Relaxed structures: P63/mmc AgCoO2(10-10) on I-42d CuGaSe2(101)

2 cells of AgCoO2(10-10) on 2 of CuGaSe2(101), with [1-210] along [010]; the film is strained by +1.1% and −2.0% in the plane and +0.7% along its normal. The learned potential PET-MAD placed the film on the substrate, for up to three pairs of terminations. DFT then relaxed up to 6 Å on each side of the interface, with the rest of the substrate held and the rest of the film rigid, and the same atoms of each slab alone.

The interface (36 Ag, 36 Co, 20 Cu, 20 Ga, 72 O and 40 Se atoms), relaxed in r2SCAN+rVV10:
224
Lattice="5.5943 0 0 0 12.3769 0 0 0 60.48" pbc="T T F"
Se 3.815 1.667 6.832
Se 1.018 7.855 6.832
Cu 5.514 0.382 7.522
Cu 2.717 6.571 7.522
Cu 5.272 2.949 8.118
Cu 2.475 9.137 8.118
Se 4.3 5.226 8.415
Se 1.503 11.415 8.415
Ga 2.882 1.01 8.924
Ga 0.085 7.199 8.924
Se 1.42 2.841 9.668
Se 4.217 9.029 9.668
Ga 2.802 4.752 10.265
Ga 0.004 10.941 10.265
Se 4.192 0.419 10.903
Se 1.395 6.607 10.903
Cu 5.589 2.265 11.507
Cu 2.792 8.454 11.507
Se 4.217 4.126 12.13
Se 1.42 10.314 12.13
Cu 0 5.989 12.754
Cu 2.797 12.177 12.754
Se 1.399 1.654 13.359
Se 4.196 7.842 13.359
Ga 2.797 3.527 14.002
Ga 0 9.715 14.002
Se 1.377 5.39 14.626
Se 4.174 11.579 14.626
Ga 0 1.065 15.249
Ga 2.797 7.253 15.249
Se 4.196 2.938 15.892
Se 1.399 9.126 15.892
Cu 0 4.791 16.497
Cu 2.797 10.98 16.497
Se 1.42 0.466 17.121
Se 4.217 6.654 17.121
Cu 2.797 2.329 17.744
Cu 0 8.518 17.744
Se 1.399 4.183 18.349
Se 4.196 10.371 18.349
Ga 2.797 6.055 18.992
Ga 0 12.244 18.992
Se 4.174 1.73 19.616
Se 1.377 7.919 19.616
Ga 0 3.593 20.24
Ga 2.797 9.782 20.24
Se 4.196 5.466 20.883
Se 1.399 11.655 20.883
Cu 2.797 1.131 21.487
Cu 0 7.32 21.487
Se 1.42 2.994 22.111
Se 4.217 9.183 22.111
Cu 2.797 4.858 22.735
Cu 0 11.046 22.735
Se 4.196 0.523 23.339
Se 1.399 6.711 23.339
Ga 0 2.396 23.982
Ga 2.797 8.584 23.982
Se 4.174 4.259 24.606
Se 1.377 10.447 24.606
Ga 0 6.122 25.23
Ga 2.797 12.31 25.23
Se 1.442 1.851 25.858
Se 4.154 7.922 25.935
Cu 0.044 9.73 26.467
Cu 2.872 3.684 26.582
Se 4.274 11.689 26.904
Se 1.406 5.487 27.239
Cu 5.536 1.238 27.604
Cu 2.991 7.196 27.993
Se 1.453 9.035 28.31
Se 4.251 3.044 28.49
Ga 2.611 11.112 28.57
Ga 0.09 4.884 29.239
Se 1.326 0.533 29.435
Se 4.279 6.757 30.035
Se 4.46 10.919 29.988
Ga 5.513 8.841 30.209
Ga 2.794 2.207 30.257
Se 1.621 4.2 31.094
O 3.033 1.476 32.013
O 0.281 9.267 32.054
Ag 2.995 11.547 32.059
Ag 0.265 11.65 32.081
O 0.182 1.425 32.186
O 2.995 9.329 32.235
Co 1.569 2.373 32.924
Co 4.428 2.269 33.008
Co 1.658 8.424 32.997
Co 4.4 8.429 32.976
Ag 0.215 5.336 33.687
Ag 3.024 5.362 33.667
O 0.195 3.244 33.845
O 3.007 3.278 33.802
O 0.218 7.413 33.762
O 3.038 7.449 33.8
O 1.624 1.318 34.531
Ag 1.625 11.54 34.518
Ag 4.42 11.522 34.507
O 4.391 1.305 34.579
O 1.61 9.361 34.586
O 4.435 9.364 34.576
Co 0.216 2.239 35.429
Co 3.004 2.259 35.41
Co 0.223 8.395 35.408
Co 3.023 8.415 35.428
Ag 1.619 5.32 36.207
Ag 4.414 5.319 36.208
O 1.625 7.443 36.245
O 4.417 7.444 36.248
O 1.609 3.199 36.26
O 4.412 3.198 36.266
O 3.012 1.255 37.042
O 0.22 9.38 37.041
Ag 0.22 11.502 37.028
Ag 3.017 11.513 37.027
O 0.219 1.245 37.054
O 3.017 9.389 37.054
Co 1.616 2.222 37.887
Co 4.413 2.222 37.887
Co 1.618 8.409 37.879
Co 4.415 8.409 37.879
O 0.218 3.182 38.725
O 3.015 3.182 38.725
Ag 0.218 5.316 38.717
Ag 3.016 5.316 38.717
O 0.219 7.45 38.719
O 3.016 7.45 38.719
O 1.617 1.261 39.534
O 4.414 1.261 39.534
O 1.617 9.37 39.526
O 4.415 9.37 39.526
Ag 1.617 11.504 39.534
Ag 4.414 11.504 39.534
Co 0.218 2.222 40.373
Co 3.015 2.222 40.373
Co 0.22 8.409 40.366
Co 3.017 8.409 40.366
O 1.616 3.182 41.212
O 4.413 3.182 41.212
Ag 1.617 5.316 41.204
Ag 4.414 5.316 41.204
O 1.618 7.45 41.206
O 4.415 7.45 41.206
O 0.218 1.261 42.021
O 3.015 1.261 42.021
O 0.219 9.37 42.013
O 3.016 9.37 42.013
Ag 0.218 11.504 42.021
Ag 3.015 11.504 42.021
Co 1.616 2.222 42.86
Co 4.413 2.222 42.86
Co 1.618 8.409 42.853
Co 4.415 8.409 42.853
O 0.218 3.182 43.699
O 3.015 3.182 43.699
Ag 0.218 5.316 43.691
Ag 3.016 5.316 43.691
O 0.219 7.45 43.693
O 3.016 7.45 43.693
O 1.617 1.261 44.508
O 4.414 1.261 44.508
O 1.617 9.37 44.5
O 4.415 9.37 44.5
Ag 1.617 11.504 44.508
Ag 4.414 11.504 44.508
Co 0.218 2.222 45.347
Co 3.015 2.222 45.347
Co 0.22 8.409 45.34
Co 3.017 8.409 45.34
O 1.616 3.182 46.186
O 4.413 3.182 46.186
Ag 1.617 5.316 46.178
Ag 4.414 5.316 46.178
O 1.618 7.45 46.18
O 4.415 7.45 46.18
O 0.218 1.261 46.995
O 3.015 1.261 46.995
O 0.219 9.37 46.987
O 3.016 9.37 46.987
Ag 0.218 11.504 46.995
Ag 3.015 11.504 46.995
Co 1.616 2.222 47.834
Co 4.413 2.222 47.834
Co 1.618 8.409 47.827
Co 4.415 8.409 47.827
O 0.218 3.176 48.673
O 3.015 3.176 48.673
Ag 0.219 5.317 48.671
Ag 3.016 5.317 48.671
O 0.221 7.457 48.668
O 3.018 7.457 48.668
O 1.618 1.243 49.469
O 4.415 1.243 49.469
O 1.62 9.389 49.46
O 4.417 9.389 49.46
Ag 1.618 11.505 49.503
Ag 4.415 11.505 49.503
Co 0.218 2.191 50.302
Co 3.015 2.191 50.302
Co 0.22 8.445 50.296
Co 3.017 8.445 50.296
O 1.617 3.158 51.1
O 4.414 3.158 51.1
Ag 1.618 5.32 51.147
Ag 4.415 5.32 51.147
O 1.62 7.481 51.098
O 4.417 7.481 51.098
O 0.216 1.259 51.995
O 3.013 1.259 51.995
O 0.223 9.38 51.988
O 3.021 9.38 51.988
Ag 0.22 11.508 52.025
Ag 3.017 11.508 52.025
Co 1.621 8.285 52.745
Co 4.419 8.285 52.745
Co 1.615 2.354 52.751
Co 4.412 2.354 52.751
O 0.215 3.232 53.549
O 3.012 3.232 53.549
O 0.223 7.41 53.544
O 3.02 7.41 53.544
Ag 0.22 5.322 53.626
Ag 3.017 5.322 53.626

The strained slab of P63/mmc AgCoO2(10-10) alone (36 Ag, 36 Co and 72 O atoms), relaxed in r2SCAN+rVV10:
144
Lattice="5.5943 0 0 0 12.3769 0 0 0 34.56" pbc="T T F"
Ag 0.224 11.511 6.484
Ag 3.021 11.511 6.484
O 0.224 1.215 6.623
O 3.021 1.215 6.623
O 0.224 9.429 6.62
O 3.021 9.43 6.62
Co 1.622 2.106 7.41
Co 4.419 2.105 7.41
Co 1.622 8.538 7.406
Co 4.419 8.538 7.405
Ag 0.224 5.321 8.132
Ag 3.021 5.321 8.132
O 0.223 7.445 8.147
O 3.021 7.445 8.147
O 0.224 3.197 8.153
O 3.021 3.197 8.153
Ag 1.622 11.51 8.948
Ag 4.419 11.509 8.948
O 1.622 1.287 9.045
O 4.419 1.287 9.045
O 1.622 9.355 9.041
O 4.419 9.354 9.041
Co 0.223 2.254 9.842
Co 3.02 2.254 9.842
Co 0.224 8.386 9.836
Co 3.02 8.385 9.836
Ag 1.622 5.319 10.646
Ag 4.419 5.319 10.646
O 1.621 3.21 10.678
O 4.418 3.211 10.679
O 1.622 7.427 10.671
O 4.419 7.428 10.671
O 0.222 1.264 11.47
O 3.019 1.264 11.47
O 0.224 9.375 11.465
O 3.021 9.375 11.465
Ag 0.223 11.508 11.452
Ag 3.02 11.508 11.452
Co 1.621 2.225 12.31
Co 4.418 2.225 12.31
Co 1.622 8.412 12.303
Co 4.42 8.412 12.303
O 0.222 3.185 13.149
O 3.019 3.185 13.149
Ag 0.223 5.319 13.141
Ag 3.02 5.319 13.141
O 0.224 7.453 13.143
O 3.021 7.453 13.143
O 1.622 9.373 13.95
O 4.419 9.373 13.95
O 1.621 1.265 13.958
O 4.418 1.265 13.958
Ag 1.621 11.507 13.958
Ag 4.418 11.507 13.958
Co 0.222 2.225 14.797
Co 3.019 2.225 14.797
Co 0.224 8.412 14.789
Co 3.021 8.412 14.789
O 1.621 3.185 15.636
O 4.418 3.185 15.636
Ag 1.621 5.319 15.627
Ag 4.419 5.319 15.627
O 1.622 7.453 15.63
O 4.419 7.453 15.63
O 0.223 1.265 16.445
O 3.02 1.265 16.445
O 0.223 9.373 16.436
O 3.02 9.373 16.436
Ag 0.223 11.507 16.445
Ag 3.02 11.507 16.445
Co 1.621 2.225 17.284
Co 4.418 2.225 17.284
Co 1.622 8.412 17.276
Co 4.42 8.412 17.276
O 0.222 3.185 18.122
O 3.019 3.185 18.122
Ag 0.223 5.319 18.114
Ag 3.02 5.319 18.114
O 0.224 7.453 18.116
O 3.021 7.453 18.116
O 1.621 1.265 18.931
O 4.418 1.265 18.931
O 1.622 9.373 18.923
O 4.419 9.373 18.923
Ag 1.621 11.507 18.931
Ag 4.418 11.507 18.931
Co 0.222 2.225 19.77
Co 3.019 2.225 19.77
Co 0.224 8.412 19.763
Co 3.021 8.412 19.763
O 1.621 3.185 20.609
O 4.418 3.185 20.609
Ag 1.621 5.319 20.601
Ag 4.419 5.319 20.601
O 1.622 7.453 20.603
O 4.419 7.453 20.603
O 0.223 1.265 21.418
O 3.02 1.265 21.418
O 0.223 9.373 21.41
O 3.02 9.373 21.41
Ag 0.223 11.507 21.418
Ag 3.02 11.507 21.418
Co 1.622 8.412 22.25
Co 4.42 8.412 22.25
Co 1.621 2.225 22.257
Co 4.418 2.225 22.257
O 0.223 3.179 23.096
O 3.02 3.179 23.096
Ag 0.223 5.32 23.094
Ag 3.02 5.32 23.094
O 0.225 7.46 23.091
O 3.022 7.46 23.091
O 1.622 1.246 23.892
O 4.419 1.246 23.892
O 1.624 9.392 23.883
O 4.421 9.392 23.883
Ag 1.623 11.508 23.926
Ag 4.42 11.508 23.926
Co 0.222 2.194 24.725
Co 3.019 2.194 24.725
Co 0.225 8.448 24.719
Co 3.022 8.448 24.719
O 1.621 3.161 25.524
O 4.419 3.161 25.524
O 1.624 7.484 25.521
O 4.421 7.484 25.521
Ag 1.622 5.323 25.571
Ag 4.419 5.323 25.571
O 0.22 1.262 26.419
O 3.017 1.262 26.419
O 0.228 9.383 26.412
O 3.025 9.383 26.412
Ag 0.224 11.511 26.448
Ag 3.021 11.511 26.448
Co 1.619 2.357 27.174
Co 4.416 2.357 27.174
Co 1.626 8.289 27.169
Co 4.423 8.289 27.169
O 0.22 3.235 27.972
O 3.017 3.235 27.972
Ag 0.225 5.325 28.05
Ag 3.022 5.325 28.05
O 0.227 7.413 27.967
O 3.024 7.413 27.967

The interface (36 Ag, 36 Co, 20 Cu, 20 Ga, 72 O and 40 Se atoms), relaxed in r2SCAN+rVV10:
224
Lattice="5.5943 0 0 0 12.3769 0 0 0 60.48" pbc="T T F"
Se 4.212 5.305 6.6
Se 1.415 11.493 6.6
Se 1.314 2.914 7.611
Se 4.111 9.103 7.611
Ga 2.404 0.838 7.788
Ga 5.201 7.027 7.788
Ga 2.785 4.657 8.385
Ga 5.582 10.845 8.385
Se 4.281 0.423 9.164
Se 1.484 6.612 9.164
Cu 0.112 2.336 9.604
Cu 2.91 8.524 9.604
Se 4.198 4.105 10.301
Se 1.401 10.294 10.301
Cu 5.562 5.978 10.917
Cu 2.765 12.167 10.917
Se 1.393 1.666 11.535
Se 4.191 7.855 11.535
Ga 2.797 3.527 12.176
Ga 0 9.715 12.176
Se 1.377 5.39 12.8
Se 4.174 11.579 12.8
Ga 0 1.065 13.424
Ga 2.797 7.253 13.424
Se 4.196 2.938 14.067
Se 1.399 9.126 14.067
Cu 0 4.791 14.671
Cu 2.797 10.98 14.671
Se 1.42 0.466 15.295
Se 4.217 6.654 15.295
Cu 2.797 2.329 15.919
Cu 0 8.518 15.919
Se 1.399 4.183 16.524
Se 4.196 10.371 16.524
Ga 2.797 6.055 17.167
Ga 0 12.244 17.167
Se 4.174 1.73 17.79
Se 1.377 7.919 17.79
Ga 0 3.593 18.414
Ga 2.797 9.782 18.414
Se 4.196 5.466 19.057
Se 1.399 11.655 19.057
Cu 2.797 1.131 19.662
Cu 0 7.32 19.662
Se 1.42 2.994 20.285
Se 4.217 9.183 20.285
Cu 2.797 4.858 20.909
Cu 0 11.046 20.909
Se 4.196 0.523 21.514
Se 1.399 6.711 21.514
Ga 0 2.396 22.157
Ga 2.797 8.584 22.157
Se 4.174 4.259 22.781
Se 1.377 10.447 22.781
Ga 0 6.122 23.404
Ga 2.797 12.31 23.404
Se 1.399 1.806 24.047
Se 4.196 7.995 24.047
Cu 2.797 3.66 24.652
Cu 0 9.848 24.652
Se 1.42 5.523 25.276
Se 4.217 11.711 25.276
Cu 5.587 1.221 25.932
Cu 2.801 7.369 25.889
Se 1.433 9.265 26.416
Se 4.151 3.052 26.562
Ga 2.768 11.139 27.143
Ga 0.034 4.868 27.159
Se 4.226 6.769 27.704
Se 1.42 0.661 27.809
Ga 5.593 8.699 28.264
Ga 2.89 2.465 28.585
Se 4.257 10.632 29.003
Se 1.318 4.268 29.141
Cu 2.507 6.263 29.155
Cu 5.275 0.403 29.345
Se 1.372 8.075 30.032
Se 4.022 1.884 30.638
Cu 2.997 9.742 30.683
Cu 5.245 3.831 30.934
Ag 5.522 7.301 32.184
O 5.531 5.122 32.313
Ag 2.764 7.196 32.288
O 2.746 5.106 32.354
O 2.737 9.385 32.507
O 5.491 9.441 32.496
Co 4.138 4.243 33.179
Co 1.361 4.269 33.198
Co 1.294 10.336 33.25
Co 4.118 10.352 33.245
Ag 2.726 1.141 33.884
Ag 5.526 1.144 33.905
O 2.738 3.246 33.995
O 5.543 3.245 33.995
O 2.704 11.416 33.977
O 5.517 11.418 33.979
Ag 1.325 7.343 34.722
Ag 4.14 7.341 34.731
O 1.329 5.186 34.798
O 4.129 5.185 34.795
O 1.324 9.499 34.874
O 4.119 9.502 34.875
Co 2.731 4.24 35.637
Co 5.527 4.237 35.633
Co 2.72 10.481 35.659
Co 5.517 10.478 35.664
Ag 1.328 1.183 36.434
Ag 4.122 1.183 36.434
O 1.331 3.294 36.482
O 4.128 3.295 36.48
O 1.322 11.448 36.482
O 4.119 11.447 36.48
Ag 2.726 7.373 37.245
Ag 5.522 7.372 37.249
O 2.726 5.246 37.26
O 5.523 5.245 37.259
O 2.723 9.502 37.286
O 5.521 9.502 37.287
Co 1.327 4.283 38.106
Co 4.124 4.283 38.106
Co 1.325 10.473 38.113
Co 4.122 10.473 38.113
Ag 2.725 1.189 38.944
Ag 5.522 1.189 38.944
O 2.725 3.324 38.946
O 5.523 3.324 38.946
O 2.724 11.432 38.952
O 5.521 11.432 38.952
O 1.326 5.243 39.753
O 4.124 5.243 39.753
Ag 1.326 7.377 39.761
Ag 4.123 7.377 39.761
O 1.326 9.512 39.761
O 4.123 9.512 39.761
Co 2.726 4.283 40.593
Co 5.523 4.283 40.593
Co 2.724 10.473 40.6
Co 5.521 10.473 40.6
Ag 1.326 1.189 41.431
Ag 4.123 1.189 41.431
O 1.327 3.324 41.433
O 4.124 3.324 41.433
O 1.325 11.432 41.439
O 4.122 11.432 41.439
O 2.725 5.243 42.24
O 5.522 5.243 42.24
Ag 2.724 7.377 42.248
Ag 5.522 7.377 42.248
O 2.724 9.512 42.248
O 5.522 9.512 42.248
Co 1.327 4.283 43.08
Co 4.124 4.283 43.08
Co 1.325 10.473 43.087
Co 4.122 10.473 43.087
Ag 2.725 1.189 43.918
Ag 5.522 1.189 43.918
O 2.725 3.324 43.92
O 5.523 3.324 43.92
O 2.724 11.432 43.926
O 5.521 11.432 43.926
O 1.326 5.243 44.727
O 4.124 5.243 44.727
Ag 1.326 7.377 44.735
Ag 4.123 7.377 44.735
O 1.326 9.512 44.735
O 4.123 9.512 44.735
Co 2.726 4.283 45.566
Co 5.523 4.283 45.566
Co 2.724 10.473 45.574
Co 5.521 10.473 45.574
Ag 1.326 1.189 46.405
Ag 4.123 1.189 46.405
O 1.327 3.324 46.407
O 4.124 3.324 46.407
O 1.325 11.432 46.413
O 4.122 11.432 46.413
O 2.725 5.243 47.214
O 5.522 5.243 47.214
Ag 2.724 7.377 47.222
Ag 5.522 7.377 47.222
O 2.724 9.512 47.222
O 5.522 9.512 47.222
Co 1.327 4.283 48.053
Co 4.124 4.283 48.053
Co 1.325 10.473 48.061
Co 4.122 10.473 48.061
Ag 2.725 1.191 48.898
Ag 5.522 1.191 48.898
O 2.727 3.331 48.895
O 5.524 3.331 48.895
O 2.724 11.427 48.9
O 5.522 11.427 48.9
O 1.329 5.262 49.687
O 4.126 5.262 49.687
Ag 1.327 7.379 49.73
Ag 4.124 7.379 49.73
O 1.327 9.494 49.696
O 4.124 9.494 49.696
Co 2.726 4.319 50.523
Co 5.524 4.319 50.523
Co 2.724 10.441 50.529
Co 5.521 10.441 50.529
O 1.329 3.354 51.325
O 4.126 3.354 51.325
O 1.326 11.409 51.327
O 4.123 11.409 51.327
Ag 1.327 1.193 51.374
Ag 4.124 1.193 51.374
O 2.73 5.253 52.215
O 5.527 5.253 52.215
O 2.722 9.509 52.222
O 5.519 9.509 52.222
Ag 2.726 7.381 52.252
Ag 5.523 7.381 52.252
Co 1.33 4.159 52.972
Co 4.128 4.159 52.972
Co 1.324 10.605 52.978
Co 4.121 10.605 52.978
O 2.729 3.284 53.771
O 5.526 3.284 53.771
O 2.721 11.482 53.775
O 5.519 11.482 53.775
Ag 2.726 1.196 53.853
Ag 5.523 1.196 53.853
